Relaxed point defects in CuAlTe2 (I-42d)

Each is one defect in a periodic cell, named by the atoms that it adds and removes. Nearby atoms may have rearranged, and its site needn't be the most stable one. Unless it was free, the lattice is the bulk crystal's, which may come from another functional.

One Cu vacancy (Al16Cu15Te32), relaxed in r2SCAN:
63
Lattice="-12.0837 0 0 0 -12.0837 0 18.1255 18.1255 12.0039" pbc="T T T"
Al -9.086 -9.084 0.041
Cu -6.042 -6.042 0
Cu 0 -6.042 0.002
Al -2.998 -3 0.041
Te -1.431 -1.449 1.437
Te 1.431 1.449 1.437
Te -1.456 -7.566 1.498
Te -7.498 -7.548 1.502
Te -4.586 -4.536 1.502
Te 1.456 -4.518 1.498
Te -7.505 -1.514 1.497
Te -4.579 1.514 1.497
Al -3.013 -6.044 2.996
Al 3.013 -6.04 2.996
Cu -6.049 -3.023 2.999
Cu -0.036 -2.981 2.965
Al -3.008 -0.043 2.969
Al 3.008 0.043 2.969
Cu -6.035 3.023 2.999
Cu 0.036 2.981 2.965
Te -1.504 -4.47 4.495
Te 4.527 -4.482 4.507
Te -4.536 -1.569 4.503
Te 1.514 -1.554 4.482
Te -1.514 1.554 4.482
Te 4.536 1.569 4.503
Te -4.527 4.482 4.507
Te 1.504 4.47 4.495
Cu 3.01 -3.013 5.998
Al 0 0 5.986
Al 6.042 0 6.002
Cu -3.01 3.013 5.998
Cu 3.028 3.032 6.006
Al 0 6.042 6.002
Al 6.042 6.042 6.018
Cu 9.055 9.052 6.006
Te 1.56 1.515 7.497
Te 7.611 1.505 7.501
Te 4.487 4.527 7.522
Te 10.512 4.537 7.509
Te 1.572 7.546 7.509
Te 7.596 7.556 7.522
Te 4.473 10.578 7.501
Te 10.524 10.568 7.497
Al 6.085 3.034 9.035
Al 12.086 3.029 9.008
Cu 9.023 6.006 9.039
Cu 3.061 6.078 9.039
Al 5.998 9.05 9.035
Al 12.081 9.055 9.008
Cu 3.019 12.091 9.005
Cu 9.065 12.077 9.005
Te 13.608 4.585 10.506
Te 10.56 7.498 10.506
Te 7.556 10.62 10.506
Te 13.589 10.628 10.502
Te 4.528 13.547 10.506
Te 10.578 13.54 10.502
Te 7.491 4.611 10.567
Te 4.593 7.472 10.567
Cu 12.084 6.042 12.002
Al 15.125 9.04 11.963
Al 9.042 15.128 11.963
